Relaxed structures from a DFT study of Se(SiMe3)2 adsorbed on α-cristobalite SiO2(101) with 4.9 single silanols per nm²

They can include metastable forms and reference structures, such as a clean host or a free molecule. Learned potentials proposed many of the starting structures, and made any amorphous part.

A slab (C6H34O64SeSi34), relaxed in r2SCAN+rVV10 with the first 40 atoms held:
139
Lattice="12.8567 0 0 -2.0524 12.6918 0 0 0 32" pbc="T T F"
H 7.08 2.814 5
H 3.353 5.987 5
H -0.375 9.16 5
H 8.755 12.333 5
H 1.73 0.184 5.474
H 10.859 3.357 5.474
H 7.132 6.53 5.474
H 3.405 9.703 5.474
O 5.86 1.102 6.332
O 2.133 4.275 6.332
O 11.262 7.448 6.332
O 7.535 10.621 6.332
Si 6.589 2.542 6.355
Si 2.862 5.715 6.355
Si -0.866 8.888 6.355
Si 8.264 12.061 6.355
Si 2.254 0.294 6.843
O 9.267 0.518 6.773
Si 11.383 3.467 6.843
O 5.539 3.691 6.773
Si 7.656 6.64 6.843
O 1.812 6.864 6.773
Si 3.929 9.813 6.843
O 10.941 10.037 6.773
O 0 2.816 6.898
O 9.129 5.989 6.898
O 5.402 9.162 6.898
O 1.675 12.335 6.898
Si 5.232 0.017 7.345
O 2.383 1.84 7.29
Si 1.505 3.19 7.345
O 11.512 5.013 7.29
Si 10.634 6.363 7.345
O 7.785 8.186 7.29
Si 6.907 9.536 7.345
O 4.058 11.358 7.29
O 7.806 2.577 7.414
O 4.078 5.75 7.414
O 0.351 8.923 7.414
O 9.48 12.096 7.414
Si 1.646 8.065 7.849
Si 9.104 1.717 7.855
O 10.407 2.672 7.864
Si 5.376 4.894 7.852
O 6.682 5.845 7.865
O 2.954 9.014 7.866
Si 10.782 11.24 7.85
O -0.773 12.196 7.862
O 5.265 0.656 8.824
O 1.544 3.83 8.823
O 10.636 6.983 8.836
O 6.954 10.159 8.832
O 1.397 7.501 9.341
O 8.908 1.142 9.354
O 5.167 4.338 9.356
O 10.612 10.673 9.352
O 0.07 2.153 10.201
O 5.502 8.464 10.207
O 1.807 11.625 10.22
Si 4.61 0.368 10.263
Si 0.865 3.563 10.255
O 9.225 5.32 10.304
Si 10.004 6.742 10.301
Si 6.296 9.878 10.275
O 3.563 1.547 10.613
O -0.149 4.764 10.602
O 5.263 11.079 10.606
O 8.994 7.947 10.663
Si 9.387 1.329 10.892
Si 5.647 4.505 10.892
Si 1.926 7.662 10.861
Si 11.094 10.889 10.883
O 3.401 7.023 10.974
O 10.868 0.73 11.113
O 7.119 3.888 11.097
O -0.292 10.274 11.132
O 9.487 2.888 11.294
O 5.743 6.056 11.348
Si 4.918 7.448 11.327
O 2.067 9.215 11.291
O -1.642 12.456 11.264
O 5.773 0.395 11.386
Si 12.409 1.126 11.351
O 2.021 3.549 11.39
Si 8.655 4.269 11.405
O 11.189 6.755 11.401
O 7.434 9.882 11.421
Si 1.262 10.612 11.372
Si 3.338 2.682 11.745
Si 5.033 12.207 11.745
O 8.356 0.511 11.837
O 4.608 3.679 11.825
Si -0.361 5.877 11.763
O 0.918 6.866 11.843
Si 8.8 9.089 11.805
O 10.035 10.129 11.826
O 5.044 8.235 12.743
O -0.241 1.847 12.804
O 1.501 11.325 12.823
O 8.753 4.906 12.893
H 2.413 11.294 13.147
H 0.654 1.793 13.163
O 3.013 1.962 13.173
H -0.474 4.19 13.221
O -0.656 5.137 13.181
H 9.629 5.101 13.246
H 4.982 10.558 13.241
O 4.673 11.47 13.156
H 3.296 1.043 13.262
H 3.632 5.554 13.326
O 8.729 8.471 13.294
H 5.399 7.733 13.511
H 8.104 7.766 13.499
H 6.088 3.709 14.191
C 3.304 5.591 14.365
H 2.536 4.82 14.488
H 2.83 6.559 14.537
H 6.768 10.074 14.588
H 3.646 9.031 14.736
H 4.838 2.838 15.08
C 5.568 3.649 15.148
Se 6.393 6.82 15.36
Si 4.7 5.246 15.552
C 6.699 10.077 15.678
C 3.785 9.071 15.818
H 6.302 3.398 15.916
H 6.357 11.066 15.993
H 7.713 9.928 16.055
H 3.493 10.069 16.16
H 3.098 8.354 16.271
Si 5.556 8.752 16.322
C 4.055 5.236 17.304
H 3.354 4.405 17.425
H 3.52 6.155 17.548
H 4.862 5.107 18.027
C 5.679 8.629 18.179
H 6.707 8.435 18.488
H 5.051 7.83 18.576
H 5.358 9.569 18.637

A slab (C6H34O64SeSi34), relaxed in r2SCAN+rVV10 with the first 40 atoms held:
139
Lattice="12.8567 0 0 -2.0524 12.6918 0 0 0 32" pbc="T T F"
H 7.08 2.814 5
H 3.353 5.987 5
H -0.375 9.16 5
H 8.755 12.333 5
H 1.73 0.184 5.474
H 10.859 3.357 5.474
H 7.132 6.53 5.474
H 3.405 9.703 5.474
O 5.86 1.102 6.332
O 2.133 4.275 6.332
O 11.262 7.448 6.332
O 7.535 10.621 6.332
Si 6.589 2.542 6.355
Si 2.862 5.715 6.355
Si -0.866 8.888 6.355
Si 8.264 12.061 6.355
Si 2.254 0.294 6.843
O 9.267 0.518 6.773
Si 11.383 3.467 6.843
O 5.539 3.691 6.773
Si 7.656 6.64 6.843
O 1.812 6.864 6.773
Si 3.929 9.813 6.843
O 10.941 10.037 6.773
O 0 2.816 6.898
O 9.129 5.989 6.898
O 5.402 9.162 6.898
O 1.675 12.335 6.898
Si 5.232 0.017 7.345
O 2.383 1.84 7.29
Si 1.505 3.19 7.345
O 11.512 5.013 7.29
Si 10.634 6.363 7.345
O 7.785 8.186 7.29
Si 6.907 9.536 7.345
O 4.058 11.358 7.29
O 7.806 2.577 7.414
O 4.078 5.75 7.414
O 0.351 8.923 7.414
O 9.48 12.096 7.414
Si 10.775 11.237 7.85
Si 9.107 1.72 7.853
O 10.408 2.676 7.863
Si 5.378 4.893 7.854
O 6.681 5.847 7.863
Si 1.649 8.065 7.854
O 2.953 9.019 7.864
O -0.775 12.188 7.865
O 5.254 0.636 8.837
O 1.53 3.827 8.824
O 10.669 7.007 8.821
O 6.928 10.175 8.825
O 10.536 10.666 9.341
O 8.934 1.155 9.357
O 5.191 4.332 9.359
O 1.448 7.493 9.352
O 0.107 2.13 10.239
O 9.205 5.329 10.209
O 5.469 8.51 10.237
Si 4.598 0.392 10.29
Si 0.866 3.562 10.263
Si 9.991 6.745 10.254
Si 6.26 9.925 10.268
O 1.721 11.688 10.252
O 3.602 1.62 10.629
O -0.172 4.754 10.598
O 8.968 7.944 10.59
O 5.248 11.133 10.61
Si 9.404 1.368 10.894
Si 5.665 4.543 10.895
Si 1.918 7.688 10.891
Si 11.044 10.839 10.867
O -0.346 10.193 11.024
O 7.138 3.934 11.139
O 3.395 7.083 11.118
O 10.876 0.759 11.151
O 9.52 2.934 11.277
O 5.777 6.107 11.284
O 2.022 9.248 11.296
O -1.675 12.396 11.28
O 5.757 0.384 11.419
Si 12.432 1.101 11.383
O 2.026 3.6 11.388
Si 8.685 4.311 11.366
O 11.144 6.748 11.39
Si 4.933 7.48 11.375
O 7.426 9.928 11.389
Si 1.179 10.628 11.354
Si -0.394 5.88 11.742
Si 8.739 9.057 11.745
O 8.343 0.597 11.832
Si 3.353 2.753 11.759
O 4.619 3.755 11.845
O 0.876 6.876 11.829
O 10.011 10.054 11.839
Si 5.054 12.249 11.774
O -0.178 1.792 12.841
O 8.911 5.033 12.815
O 5.104 8.186 12.834
O 1.346 11.359 12.786
H 0.734 1.758 13.165
O 2.983 2.071 13.189
H 9.816 4.992 13.156
O -0.736 5.146 13.159
H 8.658 7.379 13.217
H 6.003 8.228 13.184
O 8.416 8.312 13.158
H 4.66 10.612 13.232
O 4.929 11.538 13.226
H -0.401 4.25 13.277
H -0.713 8.765 13.376
H 3.513 1.325 13.493
H 1.563 10.802 13.565
H -0.665 11.744 14.342
H 10.777 8.427 14.434
C -0.988 8.463 14.389
H 5.012 0.097 14.547
H -0.601 7.457 14.562
H 10.762 11.347 15.301
C -1.001 11.382 15.316
H 3.444 0.394 15.35
Se 1.949 9.526 15.442
C 4.51 0.223 15.51
Si -0.356 9.663 15.664
H 5.055 10.997 15.828
H 4.926 1.106 16.003
H -0.705 12.106 16.077
Si 2.726 11.392 16.559
C 4.548 11.078 16.791
H 5.001 11.912 17.334
C -0.852 9.105 17.374
H 4.728 10.164 17.359
H 10.914 9.081 17.451
H -0.477 8.1 17.576
H 0.814 11.826 18.097
H -0.473 9.768 18.153
C 1.873 11.589 18.209
H 1.959 10.684 18.812
H 2.338 12.411 18.762

A slab (C6H34O64SeSi34), relaxed in r2SCAN+rVV10 with the first 40 atoms held:
139
Lattice="12.8567 0 0 -2.0524 12.6918 0 0 0 32" pbc="T T F"
H 7.08 2.814 5
H 3.353 5.987 5
H -0.375 9.16 5
H 8.755 12.333 5
H 1.73 0.184 5.474
H 10.859 3.357 5.474
H 7.132 6.53 5.474
H 3.405 9.703 5.474
O 5.86 1.102 6.332
O 2.133 4.275 6.332
O 11.262 7.448 6.332
O 7.535 10.621 6.332
Si 6.589 2.542 6.355
Si 2.862 5.715 6.355
Si -0.866 8.888 6.355
Si 8.264 12.061 6.355
Si 2.254 0.294 6.843
O 9.267 0.518 6.773
Si 11.383 3.467 6.843
O 5.539 3.691 6.773
Si 7.656 6.64 6.843
O 1.812 6.864 6.773
Si 3.929 9.813 6.843
O 10.941 10.037 6.773
O 0 2.816 6.898
O 9.129 5.989 6.898
O 5.402 9.162 6.898
O 1.675 12.335 6.898
Si 5.232 0.017 7.345
O 2.383 1.84 7.29
Si 1.505 3.19 7.345
O 11.512 5.013 7.29
Si 10.634 6.363 7.345
O 7.785 8.186 7.29
Si 6.907 9.536 7.345
O 4.058 11.358 7.29
O 7.806 2.577 7.414
O 4.078 5.75 7.414
O 0.351 8.923 7.414
O 9.48 12.096 7.414
Si 9.101 1.718 7.85
O 10.407 2.669 7.866
Si 5.38 4.893 7.853
O 6.681 5.85 7.863
Si 1.651 8.066 7.854
O 2.954 9.02 7.863
Si 10.778 11.238 7.854
O -0.775 12.192 7.864
O 5.255 0.655 8.825
O 1.525 3.809 8.837
O 10.659 7.001 8.823
O 6.942 10.18 8.821
O 8.86 1.146 9.341
O 5.207 4.328 9.357
O 1.465 7.506 9.359
O 10.577 10.667 9.352
O 9.239 5.302 10.239
O 5.48 8.501 10.209
O 1.744 11.682 10.235
Si 4.587 0.405 10.267
O 0.047 2.168 10.253
Si 0.871 3.564 10.292
Si 9.995 6.735 10.263
Si 6.265 9.917 10.254
O 3.574 1.612 10.608
O -0.125 4.791 10.636
O 8.957 7.925 10.598
O 5.24 11.116 10.59
Si 9.37 1.319 10.866
Si 5.678 4.539 10.893
Si 1.94 7.716 10.895
Si 11.048 10.86 10.89
O 10.837 0.671 11.02
O 7.151 3.931 11.149
O 3.413 7.108 11.139
O -0.331 10.255 11.114
O 9.509 2.875 11.278
O 5.793 6.105 11.278
O 2.051 9.28 11.286
O -1.705 12.42 11.297
O 5.751 0.408 11.39
Si 12.36 1.107 11.354
O 2.032 3.555 11.419
Si 8.707 4.273 11.382
O 11.156 6.775 11.386
Si 4.96 7.483 11.366
O 7.418 9.922 11.389
Si 1.206 10.653 11.373
Si 8.736 9.053 11.742
Si 5.013 12.229 11.745
O 8.337 0.534 11.838
Si 3.381 2.727 11.773
O 4.618 3.766 11.832
Si -0.374 5.928 11.761
O 0.895 6.928 11.845
O 10.007 10.047 11.829
O 12.524 1.835 12.788
O 8.953 4.963 12.841
O 5.187 8.205 12.815
O 1.376 11.362 12.832
H 2.992 1.085 13.226
O 3.257 2.013 13.224
H 9.865 4.931 13.163
O -0.748 5.257 13.194
H 6.093 8.164 13.155
O 8.392 8.321 13.159
H 4.936 10.553 13.22
H 2.275 11.4 13.183
O 4.689 11.484 13.159
H 8.734 7.428 13.283
H 8.416 11.929 13.38
H -0.204 4.531 13.521
H -0.115 1.275 13.565
H 10.508 2.219 14.345
H 7.053 11.58 14.442
C 8.145 11.626 14.394
H 1.269 3.271 14.532
H 8.541 10.624 14.568
H 9.081 1.818 15.306
C 10.175 1.855 15.319
H -0.299 3.561 15.336
Se 0.274 0.009 15.445
C 0.769 3.4 15.495
Si 10.826 0.139 15.666
H 3.377 1.506 15.821
H 1.179 4.288 15.984
H 10.47 2.579 16.08
Si 1.045 1.884 16.551
C 2.868 1.58 16.784
H 3.054 0.666 17.349
H 3.316 2.416 17.329
C 8.279 12.275 17.378
H 7.188 12.254 17.456
H 8.652 11.27 17.581
H 11.988 2.317 18.088
H 10.711 0.247 18.155
C 0.192 2.088 18.2
H 0.652 2.918 18.744
H 0.284 1.19 18.812

A slab (C6H34O64SeSi34), relaxed in r2SCAN+rVV10 with the first 40 atoms held:
139
Lattice="12.8567 0 0 -2.0524 12.6918 0 0 0 32" pbc="T T F"
H 7.08 2.814 5
H 3.353 5.987 5
H -0.375 9.16 5
H 8.755 12.333 5
H 1.73 0.184 5.474
H 10.859 3.357 5.474
H 7.132 6.53 5.474
H 3.405 9.703 5.474
O 5.86 1.102 6.332
O 2.133 4.275 6.332
O 11.262 7.448 6.332
O 7.535 10.621 6.332
Si 6.589 2.542 6.355
Si 2.862 5.715 6.355
Si -0.866 8.888 6.355
Si 8.264 12.061 6.355
Si 2.254 0.294 6.843
O 9.267 0.518 6.773
Si 11.383 3.467 6.843
O 5.539 3.691 6.773
Si 7.656 6.64 6.843
O 1.812 6.864 6.773
Si 3.929 9.813 6.843
O 10.941 10.037 6.773
O 0 2.816 6.898
O 9.129 5.989 6.898
O 5.402 9.162 6.898
O 1.675 12.335 6.898
Si 5.232 0.017 7.345
O 2.383 1.84 7.29
Si 1.505 3.19 7.345
O 11.512 5.013 7.29
Si 10.634 6.363 7.345
O 7.785 8.186 7.29
Si 6.907 9.536 7.345
O 4.058 11.358 7.29
O 7.806 2.577 7.414
O 4.078 5.75 7.414
O 0.351 8.923 7.414
O 9.48 12.096 7.414
Si 9.101 1.719 7.85
O 10.408 2.668 7.866
Si 5.38 4.894 7.85
O 6.681 5.851 7.862
Si 1.65 8.064 7.855
O 2.953 9.018 7.864
Si 10.778 11.24 7.852
O -0.773 12.19 7.865
O 5.238 0.638 8.835
O 1.55 3.812 8.833
O 10.666 7.003 8.823
O 6.947 10.177 8.823
O 8.853 1.155 9.342
O 5.21 4.328 9.351
O 1.454 7.489 9.354
O 10.569 10.683 9.356
O 0.098 2.12 10.213
O 9.264 5.279 10.222
O 5.476 8.499 10.202
Si 4.604 0.396 10.299
Si 0.894 3.532 10.278
Si 10.013 6.715 10.264
Si 6.27 9.91 10.256
O 1.772 11.666 10.301
O -0.136 4.735 10.611
O 8.966 7.893 10.615
O 5.254 11.11 10.602
O 3.594 1.602 10.656
Si 9.381 1.316 10.862
Si 5.693 4.544 10.882
Si 1.935 7.677 10.891
Si 11.051 10.851 10.892
O 10.856 0.677 10.977
O 7.164 3.928 11.13
O 3.416 7.077 11.11
O -0.334 10.234 11.096
Si 12.372 1.101 11.332
O 9.522 2.869 11.292
O 5.815 6.111 11.264
O 2.036 9.236 11.294
O -1.71 12.401 11.347
O 5.788 0.409 11.4
O 2.034 3.533 11.423
Si 8.717 4.266 11.373
O 11.178 6.744 11.386
Si 4.957 7.473 11.35
O 7.426 9.897 11.39
Si 1.203 10.616 11.402
Si -0.367 5.865 11.747
Si 8.742 9.029 11.746
O 8.373 0.52 11.844
Si 3.402 2.74 11.802
O 4.634 3.784 11.825
O 0.904 6.86 11.838
O 10.013 10.025 11.826
Si 5.042 12.222 11.764
O 12.499 1.88 12.752
O 8.953 4.979 12.825
O 5.162 8.194 12.804
O 1.303 11.255 12.89
H 9.864 4.946 13.152
O -0.728 5.133 13.161
H 6.057 8.139 13.164
O 8.415 8.311 13.175
H 4.933 10.537 13.223
H 2.179 11.442 13.246
O 4.744 11.482 13.18
O 3.338 2.116 13.287
H -0.407 4.227 13.257
H 8.699 7.393 13.266
H 9.052 11.891 13.361
H 0.013 1.376 13.51
H 2.728 1.397 13.487
H -1.358 10.021 14.173
C 8.742 11.929 14.405
H 1.395 3.706 14.538
H 7.969 11.164 14.541
H 10.333 0.209 14.588
H 11.162 2.688 14.807
H 10.265 9.162 15.095
C 11.002 9.968 15.144
Se 1.052 0.442 15.331
C 1.382 3.704 15.629
Si 10.158 11.572 15.565
C 11.334 2.708 15.884
H -1.103 9.711 15.893
H 2.414 3.551 15.951
H 1.058 4.692 15.967
H 10.66 1.985 16.347
Si 0.265 2.38 16.321
H 11.057 3.701 16.253
C 9.552 11.568 17.332
H 8.843 10.746 17.467
H 9.036 12.494 17.591
H 10.374 11.425 18.035
C 0.466 2.256 18.171
H 1.506 2.055 18.435
H -0.149 1.461 18.594
H 0.173 3.198 18.644

A slab (C6H34O64SeSi34), relaxed in r2SCAN+rVV10 with the first 40 atoms held:
139
Lattice="12.8567 0 0 -2.0524 12.6918 0 0 0 32" pbc="T T F"
H 7.08 2.814 5
H 3.353 5.987 5
H -0.375 9.16 5
H 8.755 12.333 5
H 1.73 0.184 5.474
H 10.859 3.357 5.474
H 7.132 6.53 5.474
H 3.405 9.703 5.474
O 5.86 1.102 6.332
O 2.133 4.275 6.332
O 11.262 7.448 6.332
O 7.535 10.621 6.332
Si 6.589 2.542 6.355
Si 2.862 5.715 6.355
Si -0.866 8.888 6.355
Si 8.264 12.061 6.355
Si 2.254 0.294 6.843
O 9.267 0.518 6.773
Si 11.383 3.467 6.843
O 5.539 3.691 6.773
Si 7.656 6.64 6.843
O 1.812 6.864 6.773
Si 3.929 9.813 6.843
O 10.941 10.037 6.773
O 0 2.816 6.898
O 9.129 5.989 6.898
O 5.402 9.162 6.898
O 1.675 12.335 6.898
Si 5.232 0.017 7.345
O 2.383 1.84 7.29
Si 1.505 3.19 7.345
O 11.512 5.013 7.29
Si 10.634 6.363 7.345
O 7.785 8.186 7.29
Si 6.907 9.536 7.345
O 4.058 11.358 7.29
O 7.806 2.577 7.414
O 4.078 5.75 7.414
O 0.351 8.923 7.414
O 9.48 12.096 7.414
Si 9.102 1.718 7.851
O 10.408 2.67 7.865
Si 5.38 4.894 7.851
O 6.681 5.85 7.862
Si 1.65 8.063 7.851
O 2.952 9.02 7.864
Si 10.779 11.238 7.851
O -0.775 12.193 7.864
O 5.238 0.66 8.828
O 1.524 3.806 8.836
O 10.664 7.005 8.824
O 6.942 10.183 8.821
O 8.872 1.145 9.343
O 1.46 7.469 9.341
O 10.585 10.66 9.348
O 5.208 4.33 9.353
O 9.253 5.311 10.242
O 5.472 8.513 10.208
Si 4.579 0.431 10.281
O 0.046 2.186 10.292
Si 0.869 3.582 10.291
Si 10.007 6.744 10.269
Si 6.262 9.925 10.254
O 1.731 11.71 10.253
O 3.589 1.648 10.649
O -0.132 4.81 10.612
O 8.968 7.935 10.606
O 5.241 11.128 10.59
Si 9.381 1.323 10.869
Si 5.697 4.55 10.883
Si 1.948 7.693 10.869
Si 11.062 10.862 10.882
O 10.848 0.679 11.033
O 7.166 3.933 11.13
O 3.42 7.082 11.112
O -0.324 10.247 11.119
O 2.069 9.266 11.204
O 9.523 2.882 11.271
O 5.818 6.118 11.259
O -1.685 12.424 11.276
O 5.753 0.424 11.398
Si 12.372 1.101 11.371
O 2.028 3.599 11.417
Si 8.718 4.277 11.379
O 11.165 6.787 11.398
Si 4.96 7.48 11.355
O 7.416 9.927 11.389
Si 1.223 10.632 11.356
Si 8.74 9.067 11.742
Si 5.017 12.242 11.745
O 8.343 0.542 11.837
Si 3.373 2.783 11.795
O 4.643 3.786 11.834
Si -0.366 5.93 11.759
O 0.904 6.928 11.839
O 10.008 10.069 11.825
O 12.528 1.782 12.838
O 8.949 4.963 12.84
O 5.164 8.196 12.809
O 1.428 11.245 12.845
H 2.34 11.353 13.148
H 9.852 4.917 13.183
O -0.715 5.214 13.179
H 6.051 8.129 13.185
O 8.414 8.361 13.174
H 4.938 10.578 13.243
O 4.681 11.504 13.158
O 3.097 2.15 13.255
H 8.777 7.481 13.329
H -0.257 4.393 13.388
H 0.053 1.234 13.533
H -1.388 8.712 13.635
H 3.788 1.671 13.719
H 0.288 9.127 13.986
H 10.447 11.686 14.035
H -0.672 12.055 14.073
C -0.664 8.856 14.443
H 2.389 9.511 14.617
C -1.537 11.799 14.688
H 1.35 12.589 14.901
H -0.533 7.906 14.964
H 5.14 0.114 15.223
H 3.943 9.859 15.388
H -1.729 12.603 15.403
H 9.214 9.488 15.559
C 2.889 9.637 15.578
Si -1.282 10.18 15.605
C 2.11 12.62 15.681
H 2.838 8.682 16.105
H 3.928 0.755 16.355
C 9.947 9.656 16.354
Si 2.151 11 16.626
H 10.053 8.729 16.92
H 9.553 10.418 17.028
Se 0.079 10.452 17.433
H 4.204 11.502 17.897
C 3.186 11.206 18.166
H 3.244 10.275 18.731
H 2.773 11.974 18.822
